Relaxed surfaces of Ca2AuSb (Fm-3m)

Miller indices refer to the conventional cell with roughly a = 7.5 Å. A slab's termination, or an adsorbate's site, needn't be the most stable one. Unless it was free, the lattice is the bulk crystal's, which may come from another functional.

A (111) slab (8 Au, 16 Ca and 8 Sb atoms), relaxed in r2SCAN:
32
Lattice="5.296 0 0 0 9.173 0 0 0 32.3167" pbc="T T F"
Au 0 9.143 7.847
Ca 2.648 7.799 8.591
Ca 0 2.87 8.655
Sb 0 5.99 9.436
Sb 2.648 1.618 9.724
Ca 2.648 4.642 10.794
Ca 0 9.108 10.778
Au 0 3.068 11.81
Au 2.648 7.643 11.788
Ca 0 6.073 12.847
Ca 2.648 1.571 12.945
Sb 2.648 4.631 14.038
Sb 0 9.126 13.971
Ca 0 3.044 15.052
Ca 2.648 7.658 15.1
Au 2.648 1.542 16.165
Au 0 6.102 16.152
Ca 0 9.16 17.216
Ca 2.648 4.601 17.265
Sb 0 3.013 18.279
Sb 2.648 7.691 18.346
Ca 0 6.073 19.372
Ca 2.648 1.571 19.47
Au 0 0.001 20.529
Au 2.648 4.576 20.507
Ca 0 3.002 21.523
Ca 2.648 7.709 21.539
Sb 0 6.026 22.592
Sb 2.648 1.654 22.881
Ca 2.648 4.774 23.661
Ca 0 9.018 23.726
Au 2.648 7.674 24.47

A (111) slab (4 Au, 8 Ca and 4 Sb atoms), relaxed in r2SCAN with the first 8 atoms held:
16
Lattice="5.296 0 0 -2.648 4.5865 0 0 0 31.2357" pbc="T T F"
Au 0 3.058 11.834
Ca 2.648 1.529 12.915
Sb 0 0 13.996
Ca 0 3.058 15.077
Au 2.648 1.529 16.158
Ca 0 0 17.239
Sb 0 3.058 18.32
Ca 2.648 1.529 19.401
Au 0 0 7.859
Ca 0 3.058 8.394
Sb 2.648 1.529 9.714
Ca 0 0 10.742
Au 0 0 20.435
Ca 0 3.058 21.463
Sb 2.648 1.529 22.923
Ca 0 0 23.464

A (110) slab (6 Au, 12 Ca and 6 Sb atoms), relaxed in r2SCAN:
24
Lattice="5.296 0 0 0 7.4897 0 0 0 28.26" pbc="T T F"
Sb 0 3.745 7.422
Ca 2.648 1.923 7.574
Ca 2.648 5.566 7.574
Au 0 0 7.768
Ca 0 1.905 10.135
Au 2.648 3.745 10.124
Ca 0 5.584 10.135
Sb 2.648 0 10.155
Au 0 0 12.8
Ca 2.648 1.872 12.806
Sb 0 3.745 12.814
Ca 2.648 5.617 12.806
Sb 2.648 0 15.446
Ca 0 1.872 15.454
Au 2.648 3.745 15.46
Ca 0 5.617 15.454
Au 0 0 18.137
Ca 2.648 1.839 18.125
Sb 0 3.745 18.105
Ca 2.648 5.65 18.125
Au 2.648 3.745 20.492
Ca 0 1.822 20.686
Ca 0 5.668 20.686
Sb 2.648 0 20.838

A (331) slab (14 Au, 28 Ca and 14 Sb atoms), relaxed in r2SCAN:
56
Lattice="10.592 0 0 2.648 11.5424 0 0 0 27.0478" pbc="T T F"
Au 2.648 11.427 7.83
Ca 5.15 9.781 8.05
Ca 10.724 9.792 8.046
Sb 7.936 8.15 8.214
Sb 2.638 7.841 8.292
Ca 5.37 6.214 8.849
Ca 10.492 6.232 8.808
Au 2.707 4.368 9.45
Au 7.912 4.325 9.479
Ca 10.627 2.308 9.587
Ca 5.258 2.471 9.739
Sb 2.73 0.594 10.124
Sb 7.854 0.654 10.064
Ca 2.629 10.337 10.573
Ca 7.958 10.312 10.585
Au 5.277 8.54 10.914
Au 10.605 8.532 10.929
Ca 2.649 6.717 11.34
Ca 7.944 6.751 11.317
Sb 10.566 4.832 11.682
Sb 5.331 4.872 11.807
Ca 2.637 3.052 12.229
Ca 7.956 2.999 12.266
Au 5.311 1.23 12.706
Au 10.587 1.223 12.692
Ca 5.307 10.938 13.128
Ca 10.585 10.973 13.129
Sb 2.637 9.124 13.514
Sb 7.955 9.101 13.534
Ca 5.285 7.287 13.919
Ca 10.599 7.252 13.919
Au 2.633 5.452 14.342
Au 7.949 5.459 14.356
Ca 5.307 3.631 14.818
Ca 10.58 3.684 14.782
Sb 2.613 1.811 15.241
Sb 7.97 1.851 15.366
Ca 2.648 11.474 15.73
Ca 7.943 11.508 15.708
Au 5.316 9.685 16.134
Au 10.579 9.693 16.119
Ca 2.634 7.913 16.462
Ca 7.963 7.888 16.475
Sb 5.214 6.089 16.924
Sb 10.682 6.029 16.983
Ca 2.686 4.212 17.309
Ca 7.909 4.374 17.46
Au 5.237 2.315 17.598
Au 10.624 2.357 17.569
Ca 2.574 0.469 18.199
Ca 8.044 0.45 18.24
Sb 2.656 10.075 18.833
Sb 7.954 10.384 18.756
Ca 5.442 8.444 18.998
Ca 10.46 8.432 19.001
Au 7.944 6.798 19.218

A (321) slab (11 Au, 22 Ca and 11 Sb atoms), relaxed in r2SCAN:
44
Lattice="9.173 0 0 3.0577 11.4407 0 0 0 25.0285" pbc="T T F"
Sb 1.301 3.452 7.56
Ca 9.076 6.252 7.557
Ca 2.919 0.752 7.692
Au 7.393 9.289 7.689
Sb 6.129 5.87 8.428
Ca 7.538 2.984 8.497
Ca 4.601 8.671 8.623
Au 0.119 0.05 8.774
Ca 3.201 5.163 9.367
Sb 10.755 8.069 9.433
Au 4.814 2.142 9.547
Ca 9.22 10.871 9.463
Au 9.161 4.909 10.409
Ca 1.416 2.128 10.565
Ca 7.641 7.766 10.576
Sb 6.126 10.727 10.588
Sb 7.557 1.591 11.416
Ca 6.21 4.559 11.519
Au 4.65 7.343 11.496
Ca 3.055 10.189 11.528
Ca 10.701 6.904 12.42
Sb 3.058 4.086 12.514
Au 9.173 9.806 12.514
Ca 4.587 1.268 12.608
Au 1.465 0.828 13.533
Ca 9.078 3.613 13.509
Ca 6.118 9.423 13.501
Sb 7.732 6.58 13.612
Sb 3.047 8.885 14.441
Ca 7.647 0.406 14.452
Ca 4.699 6.043 14.463
Au 6.127 3.262 14.62
Au 10.475 6.03 15.482
Sb 4.534 0.103 15.596
Ca 9.126 8.741 15.566
Ca 2.915 3.009 15.661
Au 5.996 8.122 16.255
Ca 4.572 10.941 16.406
Ca 7.75 5.187 16.531
Sb 9.159 2.302 16.6
Ca 3.196 7.42 17.337
Au 10.953 10.324 17.34
Ca 6.212 1.92 17.471
Sb 4.815 4.72 17.468
